Relaxed structures from a DFT study of one H2 molecule in amorphous SiOₓ with x = 1.5 (modelled as Si44O66)

They can include metastable forms, forms that only their symmetry keeps from distorting, and reference structures, such as a clean host or a free molecule. Many lattices were held, and may come from another functional. Learned potentials proposed many of the starting structures, and made any amorphous part.

A cell of the film with one added H2 (2 H, 66 O and 44 Si atoms), relaxed in r2SCAN+rVV10:
112
Lattice="12.3259 -0.014 -0.1018 -0.0141 12.1169 -0.0918 -0.1019 -0.0921 11.9295" pbc="T T T"
Si 10.472 4.595 -0.07
O 10.604 8.163 -0.132
O 0.149 1.227 0.001
O 4.182 2.412 0.109
O 3.398 9.712 0.458
O 11.325 3.425 0.612
Si 3.282 3.656 0.651
Si 6.354 11.124 0.747
Si 8.701 5.591 1.077
Si 12.128 2.137 1.181
Si 8.502 10.28 1.155
O 8.83 1.941 1.337
Si 7.447 2.825 1.365
O 4.297 4.673 1.445
O 0.132 7.044 1.412
Si 5.694 7.48 1.363
Si 4.729 9.595 1.413
O 7.773 4.377 1.697
O 9.428 11.508 1.711
O 6.18 0.215 1.941
O 2.642 6.7 2.086
O 11.209 1.288 2.22
Si 1.61 3.259 2.242
Si 9.633 0.916 2.333
Si 4.142 6.058 2.327
O 8.886 6.675 2.293
O 8.314 9.233 2.42
O 0.951 4.744 2.522
Si 1.103 6.352 2.485
Si 7.69 7.746 2.637
Si 6.202 1.552 2.83
O 4.334 9.985 2.954
O 4.674 1.909 3.177
O 2.286 2.768 3.66
O 0.683 6.94 3.929
O 7.046 1.252 4.208
O 7.239 7.547 4.176
O 2.285 8.974 4.234
Si 3.755 2.572 4.327
Si 8.676 1.391 4.418
Si 3.672 9.776 4.402
Si 4.48 5.582 4.613
O 8.956 2.978 4.709
O 4.436 3.943 4.818
Si 1.413 7.867 5.046
O 3.325 11.181 5.105
Si 6.604 6.443 5.198
O 4.708 8.924 5.323
H 9.876 9.588 5.324
O 7.664 5.241 5.384
O 3.714 1.616 5.609
H 9.231 9.291 5.552
O 9.119 0.499 5.699
Si 8.649 4.059 5.891
O 0.311 8.642 5.964
Si 2.911 6.495 6.175
Si 3.571 0.186 6.324
O 10.091 4.742 6.26
O 6.367 7.293 6.582
Si 5.093 8.281 6.782
O 2.145 5.221 6.855
O 7.382 11.178 6.987
O 4.878 11.937 7.08
Si 8.615 0.125 7.195
O 10.969 7.117 7.192
O 2.297 0.329 7.33
O 3.798 7.409 7.255
Si 12.075 8.285 7.34
Si 10.711 5.557 7.518
O 1.333 2.827 7.726
Si 7.688 3.066 7.824
O 5.476 9.465 7.8
Si 5.987 11.005 7.786
O 8.124 1.49 7.936
O 6.042 3.168 7.901
O 9.798 11.593 7.949
Si 1.33 4.432 8.039
O 12.104 4.873 7.967
O 11.478 9.591 8.055
O 1.002 7.731 8.313
Si 2.164 1.584 8.357
O 3.673 2.107 8.633
O 9.614 5.504 8.695
Si 10.656 10.664 8.94
Si 4.879 3.13 9.046
O 4.214 4.608 9.24
O 6.285 11.472 9.303
Si 8.584 4.493 9.457
O 1.445 1.102 9.713
Si 2.731 5.002 9.823
Si 1.699 7.844 9.769
O 11.662 11.616 9.759
O 2.513 9.225 9.882
O 7.384 5.455 10.027
O 2.699 6.61 10.016
O 9.694 9.883 9.98
O 3.938 11.336 10.438
Si 0.575 0.204 10.736
O 9.463 3.833 10.668
Si 5.468 11.894 10.651
O 8.089 7.953 10.784
O 0.534 7.816 10.885
Si 5.385 2.096 11.046
Si 2.815 10.334 11.018
O 11.375 5.627 11.21
O 2.509 4.303 11.282
Si 7.402 6.536 11.25
Si 9.271 8.981 11.261
O 1.474 11.172 11.316
O 5.875 6.887 11.719
Si 11.787 7.106 11.749
O 6.731 2.659 11.786

A cell of the film with one added H2 (2 H, 66 O and 44 Si atoms), relaxed in r2SCAN+rVV10:
112
Lattice="12.3259 -0.014 -0.1018 -0.0141 12.1169 -0.0918 -0.1019 -0.0921 11.9295" pbc="T T T"
Si 10.463 4.621 -0.058
O 10.602 8.192 -0.11
O 0.134 1.255 0.01
O 4.186 2.433 0.119
O 3.386 9.748 0.477
O 11.33 3.461 0.625
Si 3.283 3.674 0.661
Si 6.345 11.15 0.759
Si 8.689 5.621 1.081
Si 12.123 2.166 1.192
Si 8.493 10.31 1.167
O 8.831 1.984 1.359
Si 7.443 2.859 1.382
O 4.289 4.702 1.45
O 0.119 7.044 1.428
Si 5.684 7.514 1.369
Si 4.718 9.626 1.429
O 7.759 4.413 1.715
O 9.42 11.543 1.709
O 6.186 0.247 1.948
O 2.64 6.741 2.089
O 11.205 1.319 2.233
Si 9.63 0.946 2.346
Si 1.619 3.267 2.253
Si 4.135 6.087 2.332
O 8.87 6.724 2.283
O 8.3 9.276 2.444
O 0.993 4.761 2.542
Si 1.107 6.371 2.497
Si 7.673 7.787 2.646
Si 6.202 1.579 2.844
O 4.327 10.009 2.972
O 4.673 1.929 3.19
H 10.88 4.679 3.446
H 10.469 5.296 3.372
O 2.279 2.758 3.672
O 0.684 6.961 3.94
O 7.043 1.273 4.222
O 7.232 7.569 4.186
Si 3.75 2.584 4.341
O 2.279 8.997 4.254
Si 8.673 1.403 4.434
Si 3.666 9.797 4.421
Si 4.471 5.603 4.619
O 8.956 2.984 4.744
O 4.416 3.965 4.824
Si 1.407 7.887 5.061
O 3.32 11.201 5.126
Si 6.601 6.459 5.202
O 4.704 8.942 5.338
O 7.666 5.26 5.379
O 3.722 1.634 5.628
O 9.112 0.498 5.709
Si 8.642 4.08 5.91
O 0.302 8.655 5.98
Si 2.906 6.515 6.188
Si 3.568 0.205 6.344
O 10.081 4.759 6.293
O 6.36 7.301 6.591
Si 5.09 8.294 6.795
O 2.139 5.242 6.869
O 7.374 11.193 7.001
O 4.869 11.949 7.105
Si 8.603 0.143 7.207
O 10.957 7.14 7.214
O 2.291 0.356 7.346
O 3.793 7.426 7.269
Si 12.067 8.306 7.358
Si 10.703 5.58 7.544
O 1.326 2.852 7.739
Si 7.677 3.091 7.836
O 5.475 9.476 7.815
Si 5.982 11.016 7.803
O 8.11 1.512 7.937
O 6.032 3.197 7.91
O 12.099 4.901 7.989
O 9.785 11.616 7.967
Si 1.325 4.457 8.055
O 11.464 9.615 8.063
O 0.992 7.757 8.336
Si 2.159 1.611 8.372
O 3.668 2.135 8.647
O 9.607 5.528 8.723
Si 10.65 10.688 8.954
Si 4.874 3.157 9.06
O 4.209 4.634 9.26
O 6.282 11.483 9.319
Si 8.574 4.512 9.475
O 1.442 1.133 9.73
Si 2.724 5.024 9.84
Si 1.693 7.868 9.791
O 11.66 11.645 9.763
O 2.508 9.249 9.902
O 7.37 5.475 10.037
O 2.69 6.632 10.036
O 9.695 9.91 10.003
O 3.93 11.365 10.45
Si 0.567 0.233 10.747
O 9.45 3.85 10.687
Si 5.463 11.917 10.663
O 8.091 7.974 10.791
O 0.53 7.841 10.91
Si 2.807 10.364 11.033
Si 5.39 2.119 11.057
O 11.359 5.654 11.213
O 2.499 4.318 11.295
Si 7.394 6.561 11.256
Si 9.267 9.004 11.279
O 1.465 11.202 11.328
O 5.869 6.924 11.726
O 6.732 2.685 11.8
Si 11.778 7.126 11.766

A cell of the film with one added H2 (2 H, 66 O and 44 Si atoms), relaxed in r2SCAN+rVV10:
112
Lattice="12.3259 -0.014 -0.1018 -0.0141 12.1169 -0.0918 -0.1019 -0.0921 11.9295" pbc="T T T"
Si 10.486 4.54 -0.093
O 4.2 2.358 0.083
O 3.412 9.656 0.435
O 11.339 3.372 0.592
Si 3.301 3.601 0.627
Si 6.369 11.067 0.723
Si 8.716 5.536 1.054
Si 8.517 10.223 1.133
Si 12.141 2.08 1.155
O 8.847 1.889 1.316
Si 7.462 2.771 1.34
Si 5.71 7.426 1.34
O 4.314 4.614 1.426
O 0.147 6.983 1.389
Si 4.743 9.54 1.391
O 7.786 4.323 1.674
O 9.441 11.453 1.686
O 6.205 0.159 1.918
O 2.658 6.642 2.061
O 11.224 1.231 2.195
Si 1.627 3.198 2.214
Si 9.648 0.86 2.31
Si 4.159 6.001 2.305
O 8.902 6.621 2.269
O 8.329 9.179 2.4
O 0.97 4.683 2.498
Si 1.12 6.292 2.46
Si 7.705 7.691 2.615
Si 6.219 1.497 2.805
O 4.349 9.931 2.932
O 4.689 1.85 3.151
O 2.3 2.702 3.632
O 0.7 6.879 3.906
O 7.06 1.2 4.185
O 7.253 7.487 4.154
O 2.3 8.915 4.207
Si 3.769 2.511 4.3
Si 8.691 1.334 4.395
Si 3.686 9.718 4.379
Si 4.495 5.523 4.591
O 8.973 2.921 4.686
O 4.446 3.884 4.791
Si 1.428 7.809 5.02
O 3.336 11.121 5.085
Si 6.62 6.383 5.176
O 4.722 8.865 5.3
H 9.794 9.578 5.334
O 7.684 5.185 5.364
O 3.729 1.556 5.583
H 9.253 9.15 5.617
O 9.132 0.441 5.676
Si 8.667 4.001 5.869
O 0.326 8.585 5.937
O 10.111 4.679 6.24
Si 2.925 6.438 6.153
Si 3.583 0.127 6.301
O 6.381 7.234 6.559
O 2.155 5.167 6.834
Si 5.107 8.223 6.759
O 7.393 11.124 6.964
O 4.888 11.877 7.059
Si 8.627 0.068 7.172
O 10.986 7.056 7.162
O 3.811 7.352 7.232
O 2.309 0.275 7.308
Si 12.087 8.227 7.313
Si 10.728 5.498 7.497
O 1.348 2.772 7.704
Si 7.705 3.01 7.801
O 5.49 9.408 7.777
Si 5.999 10.947 7.763
O 8.138 1.433 7.913
O 6.058 3.114 7.874
O 9.81 11.537 7.925
Si 1.345 4.377 8.019
O 12.118 4.816 7.955
O 11.482 9.53 8.026
Si 2.18 1.53 8.334
O 1.014 7.678 8.29
O 3.691 2.053 8.605
O 9.627 5.45 8.671
Si 10.671 10.607 8.913
Si 4.896 3.075 9.02
O 4.232 4.553 9.215
O 6.298 11.413 9.28
Si 8.598 4.438 9.434
O 1.466 1.05 9.694
Si 1.715 7.79 9.744
O 11.686 11.558 9.723
Si 2.75 4.95 9.8
O 2.526 9.173 9.859
O 7.398 5.4 10.004
O 2.718 6.558 9.986
O 9.712 9.833 9.962
O 3.952 11.282 10.416
O 9.477 3.778 10.645
Si 5.483 11.839 10.629
Si 0.591 0.149 10.71
O 8.11 7.896 10.758
O 0.554 7.757 10.863
Si 5.404 2.041 11.02
Si 2.829 10.281 10.996
O 11.389 5.571 11.185
Si 7.419 6.482 11.226
Si 9.289 8.926 11.239
O 2.529 4.254 11.26
O 1.489 11.121 11.296
O 5.893 6.837 11.695
Si 11.804 7.049 11.726
O 6.749 2.604 11.76
O 10.523 8.018 11.773
O 0.051 1.08 11.9
